Relaxed structures: P63/mmc SrIn2P2(0001) on P63/m Ba4Ta2O9(0001)

9 cells of SrIn2P2(0001) on 4 of Ba4Ta2O9(0001), with [2-1-10] along [1-210]; the film is strained by −1.5% and −1.5% in the plane and +1.0% along its normal. The learned potential PET-MAD placed the film on the substrate, for up to three pairs of terminations. DFT then relaxed up to 6 Å on each side of the interface, with the rest of the substrate held and the rest of the film rigid, and the same atoms of each slab alone.

The strained slab of P63/mmc SrIn2P2(0001) alone (54 In, 54 P and 27 Sr atoms), relaxed in r2SCAN+rVV10:
135
Lattice="6.0694 10.5126 0 -12.1389 0 0 0 0 38.4" pbc="T T F"
In -9.201 3.769 6.657
In -2.863 7.032 6.659
In 2.862 10.426 6.659
In 0.971 7.078 6.843
In -5.096 3.575 7.308
In -7.133 0.015 7.805
In -11.161 0.067 7.795
In -0.988 3.581 7.806
In -7.154 7.119 7.804
P -1.183 1.147 8.309
P -9.145 1.399 8.301
P -4.949 8.168 8.302
P -5.065 1.234 8.418
P -7.133 4.718 8.418
P -3.077 4.764 8.416
P 1.034 4.764 8.467
P -1.058 8.187 8.475
P 2.951 8.28 8.467
Sr -3.106 2.371 10.419
Sr -7.126 2.452 10.418
Sr -5.045 5.891 10.415
Sr 2.95 5.897 10.394
Sr -1.03 5.957 10.393
Sr 1.012 9.374 10.392
Sr 1.01 2.44 10.466
Sr -3.055 9.366 10.469
Sr 4.975 9.421 10.466
P -11.161 0.068 12.382
P -7.115 0.068 12.382
P -3.069 0.068 12.382
P -9.138 3.572 12.382
P -5.092 3.572 12.382
P -1.046 3.572 12.382
P -7.115 7.076 12.382
P -3.069 7.076 12.382
P 0.978 7.076 12.382
In -9.139 1.235 13.537
In -5.092 1.235 13.537
In -1.046 1.235 13.537
In -7.115 4.74 13.537
In -3.069 4.74 13.537
In 0.977 4.74 13.537
In -5.092 8.244 13.537
In -1.046 8.244 13.537
In 3 8.244 13.537
In -9.138 1.231 16.316
In -5.092 1.231 16.316
In -1.046 1.231 16.316
In -7.115 4.735 16.316
In -3.069 4.735 16.316
In 0.977 4.735 16.316
In -5.092 8.239 16.316
In -1.046 8.239 16.316
In 3.001 8.239 16.316
P -11.161 0.063 17.472
P -7.115 0.063 17.472
P -3.068 0.063 17.472
P -9.138 3.567 17.472
P -5.092 3.567 17.472
P -1.045 3.567 17.472
P -7.115 7.071 17.472
P -3.068 7.071 17.472
P 0.978 7.071 17.472
Sr -7.114 2.401 19.441
Sr -3.068 2.401 19.441
Sr 0.978 2.401 19.441
Sr -5.091 5.905 19.441
Sr -1.045 5.905 19.441
Sr 3.001 5.905 19.441
Sr -3.068 9.409 19.441
Sr 0.978 9.409 19.441
Sr 5.024 9.409 19.441
P -9.138 1.23 21.411
P -5.091 1.23 21.411
P -1.045 1.23 21.411
P -7.114 4.734 21.411
P -3.068 4.734 21.411
P 0.978 4.734 21.411
P -5.091 8.238 21.411
P -1.045 8.238 21.411
P 3.001 8.238 21.411
In -11.16 0.062 22.569
In -7.114 0.062 22.569
In -3.068 0.062 22.569
In -9.137 3.567 22.569
In -5.091 3.567 22.569
In -1.045 3.567 22.569
In -7.114 7.071 22.569
In -3.068 7.071 22.569
In 0.979 7.071 22.569
In -11.161 0.067 25.348
In -7.114 0.067 25.348
In -3.068 0.067 25.348
In -9.137 3.572 25.348
In -5.091 3.572 25.348
In -1.045 3.572 25.348
In -7.114 7.076 25.348
In -3.068 7.076 25.348
In 0.978 7.076 25.348
P -9.138 1.235 26.506
P -5.091 1.235 26.506
P -1.045 1.235 26.506
P -7.115 4.74 26.506
P -3.068 4.74 26.506
P 0.978 4.74 26.506
P -5.091 8.244 26.506
P -1.045 8.244 26.506
P 3.001 8.244 26.506
Sr -7.115 2.403 28.516
Sr -3.069 2.403 28.516
Sr 0.977 2.403 28.516
Sr -5.092 5.907 28.516
Sr -1.046 5.907 28.516
Sr 3.001 5.907 28.516
Sr -3.069 9.411 28.516
Sr 0.978 9.411 28.516
Sr 5.024 9.411 28.516
P -11.162 0.066 30.459
P -7.116 0.066 30.459
P -3.069 0.066 30.459
P -9.139 3.57 30.459
P -5.093 3.57 30.459
P -1.046 3.57 30.459
P -7.116 7.074 30.459
P -3.069 7.074 30.459
P 0.977 7.074 30.459
In -9.14 1.235 31.689
In -5.094 1.235 31.689
In -1.048 1.235 31.689
In -7.117 4.74 31.689
In -3.071 4.74 31.689
In 0.975 4.74 31.689
In -5.094 8.244 31.689
In -1.048 8.244 31.689
In 2.998 8.244 31.689
